Relaxed point defects in SrO3 (Aea2)

Each is one defect in a periodic cell, named by the atoms that it adds and removes. Nearby atoms may have rearranged, and its site needn't be the most stable one. Unless it was free, the lattice is the bulk crystal's, which may come from another functional.

Rb in place of one Sr atom (O48RbSr15, charge -1), loosely relaxed in r2SCAN:
64
Lattice="5.8624 6.5334 -5.9524 5.8624 -6.5334 -5.9524 -5.8624 6.5334 -5.9524" pbc="T T T"
Rb 5.859 6.531 -17.834
Sr 2.981 6.557 -14.893
O 3.659 8.893 -14.219
O 5.167 5.579 -14.121
O 5.907 3.292 -12.077
O 2.909 6.553 -12.077
Sr 5.857 0.003 -11.87
Sr 2.965 3.301 -11.904
Sr 8.761 3.277 -11.932
O 2.508 1.007 -11.159
O 8.038 1.012 -11.166
O 5.17 2.358 -11.238
O 6.582 4.238 -11.191
O 0.827 4.317 -11.152
O 3.632 5.627 -11.215
O 2.202 7.494 -11.211
O 0.748 10.492 -11.18
O 5.863 0.002 -9.096
O 2.923 3.239 -9.092
O 8.768 3.29 -9.102
O 0.003 6.533 -9.062
O 2.952 9.771 -9.1
O 0.006 0.001 -9.026
Sr 5.871 -3.244 -8.939
Sr 2.889 -0.025 -8.93
Sr 5.84 3.243 -8.938
Sr 0.043 3.276 -8.931
Sr -2.923 6.507 -8.929
Sr 2.931 6.57 -8.923
Sr -0.045 9.792 -8.929
O 5.145 5.579 -8.459
O 2.204 -2.359 -8.267
O 8.096 -2.3 -8.229
O 5.136 -0.926 -8.234
O 6.588 0.932 -8.234
O 0.702 0.958 -8.166
O 3.633 2.297 -8.23
O 2.271 4.221 -8.227
O -0.693 5.578 -8.202
O 0.695 7.489 -8.2
O -2.268 8.847 -8.225
O 3.677 8.862 -8.216
O 5.941 -3.126 -6.081
O 2.949 -0.026 -6.122
O 5.788 3.127 -6.078
O -0.043 3.243 -6.125
O 2.753 6.503 -6.075
O -2.754 6.559 -6.084
Sr 5.851 0.002 -5.964
Sr 2.906 3.227 -5.953
Sr -2.89 3.259 -5.961
Sr 0.003 0.001 -5.943
O 3.66 -0.964 -5.258
O 2.231 0.907 -5.262
O 0.691 4.181 -5.288
O 5.126 -3.959 -5.225
O 5.037 2.217 -5.201
O -0.718 2.295 -5.241
O -2.179 5.527 -5.209
O 3.361 5.515 -5.212
O 0.014 -0.005 -3.335
O 2.94 3.29 -3.14
O 0.723 0.957 -2.504
O 2.189 -2.333 -2.26

Rb in place of one Sr atom (O48RbSr15, charge +1, atomic moments summing to 1.7 μB), loosely relaxed in r2SCAN:
64
Lattice="5.8624 6.5334 -5.9524 5.8624 -6.5334 -5.9524 -5.8624 6.5334 -5.9524" pbc="T T T"
O 5.822 6.425 -15.022
Sr 2.987 6.571 -14.931
O 8.012 4.068 -14.264
O 5.107 5.515 -14.149
O 5.865 3.242 -12.102
O 2.903 6.477 -12.14
Sr 2.892 3.241 -11.977
Sr 2.969 9.74 -12.02
Sr 5.897 -0.03 -11.857
Sr 5.811 6.454 -11.861
O 8.119 1.004 -11.255
O 5.131 2.315 -11.274
O 2.208 7.458 -11.32
O 2.528 0.908 -11.155
O 6.574 4.155 -11.225
O 3.575 5.551 -11.244
O 0.734 10.382 -11.203
O 0.9 4.449 -10.892
O -0.434 4.194 -10.822
O 5.875 -0.081 -9.179
O 8.734 3.302 -9.196
O 3.026 3.227 -9.09
O 2.911 9.694 -9.148
Sr 5.779 3.224 -8.981
Sr -2.782 6.351 -9.044
O -0.01 6.482 -9.025
Sr 2.791 6.59 -9.023
Sr 2.921 -0.153 -8.928
O 5.322 5.907 -8.884
Sr -0.143 9.737 -8.943
Sr 0.293 3.182 -8.761
O -2.132 2.43 -8.418
O 8.137 -2.318 -8.331
O 5.206 -1.046 -8.324
O 6.554 0.89 -8.337
O 7.987 4.156 -8.278
O -2.391 8.72 -8.28
O 3.699 8.84 -8.278
O 0.696 0.803 -8.216
O 3.606 2.191 -8.247
O 2.516 4.257 -8.189
O 0.612 7.485 -8.176
O -0.605 5.481 -8.149
O 6.32 -3.927 -6.584
O 2.666 0.123 -6.186
O -0.001 3.188 -6.173
Sr 5.879 -0.051 -6.082
O 5.782 3.025 -6.099
Rb 5.949 6.345 -6.103
O -2.749 6.488 -6.078
O 2.827 6.494 -6.137
Sr 2.939 -3.229 -6.03
Sr 2.955 3.171 -5.942
O 5.361 -4.016 -5.666
O 3.528 -0.822 -5.523
O -0.731 2.267 -5.322
O 0.711 4.129 -5.34
O -2.154 5.451 -5.261
O 3.422 5.524 -5.273
O 2.08 0.971 -5.174
O 5.054 2.106 -5.223
O 2.89 3.198 -3.21
Sr 0.091 3.137 -3.086
O 0.436 0.307 -3.043

Rb in place of one Sr atom (O48RbSr15, atomic moments summing to 0.9 μB), loosely relaxed in r2SCAN:
64
Lattice="5.8624 6.5334 -5.9524 5.8624 -6.5334 -5.9524 -5.8624 6.5334 -5.9524" pbc="T T T"
O 5.818 6.427 -15.023
O 8.01 4.058 -14.269
O 5.095 5.515 -14.142
O 5.886 3.249 -12.097
O 2.9 6.476 -12.13
Sr 2.906 3.223 -11.971
Sr 5.89 -0.029 -11.85
Sr 5.815 6.454 -11.874
O 8.126 0.996 -11.265
O 5.141 2.324 -11.259
O 2.21 7.467 -11.313
O 6.585 4.173 -11.207
O 3.573 5.556 -11.223
O 0.735 10.373 -11.214
O 2.504 0.918 -11.148
O 0.911 4.449 -10.904
O -0.426 4.203 -10.815
O 5.88 -0.087 -9.178
O 8.722 3.294 -9.202
O 2.919 9.678 -9.154
O 3.031 3.229 -9.093
Sr 2.921 -0.162 -8.955
Sr 8.846 0.042 -8.994
Sr 5.771 3.212 -8.98
Sr -2.773 6.343 -9.028
O -0.014 6.481 -9.034
Sr 2.78 6.613 -9.002
Sr -0.142 9.75 -8.952
O 5.319 5.917 -8.871
Sr 0.302 3.176 -8.764
O -2.127 2.431 -8.423
O 8.134 -2.314 -8.322
O 5.196 -1.046 -8.315
O 6.559 0.894 -8.335
O 7.982 4.158 -8.277
O -2.392 8.721 -8.286
O 3.713 8.832 -8.265
O 0.703 0.806 -8.214
O 3.605 2.188 -8.248
O 2.526 4.263 -8.192
O -0.596 5.468 -8.153
O 0.598 7.499 -8.184
O 6.314 -3.904 -6.592
O 2.669 0.119 -6.174
O -0.016 3.176 -6.176
O 2.82 6.465 -6.155
Sr 5.885 -0.047 -6.09
O 5.767 3.017 -6.11
Sr -2.882 3.216 -6.069
Rb 5.949 6.351 -6.088
O -2.74 6.512 -6.103
Sr 2.911 -3.242 -6.037
Sr 2.954 3.177 -5.942
O 5.34 -4.004 -5.687
O 3.539 -0.827 -5.513
O -0.741 2.252 -5.312
O 0.714 4.115 -5.344
O -2.156 5.45 -5.273
O 3.432 5.501 -5.266
O 2.084 0.97 -5.155
O 5.038 2.097 -5.222
O 2.891 3.207 -3.211
Sr 0.09 3.16 -3.085
O 0.454 0.303 -3.031
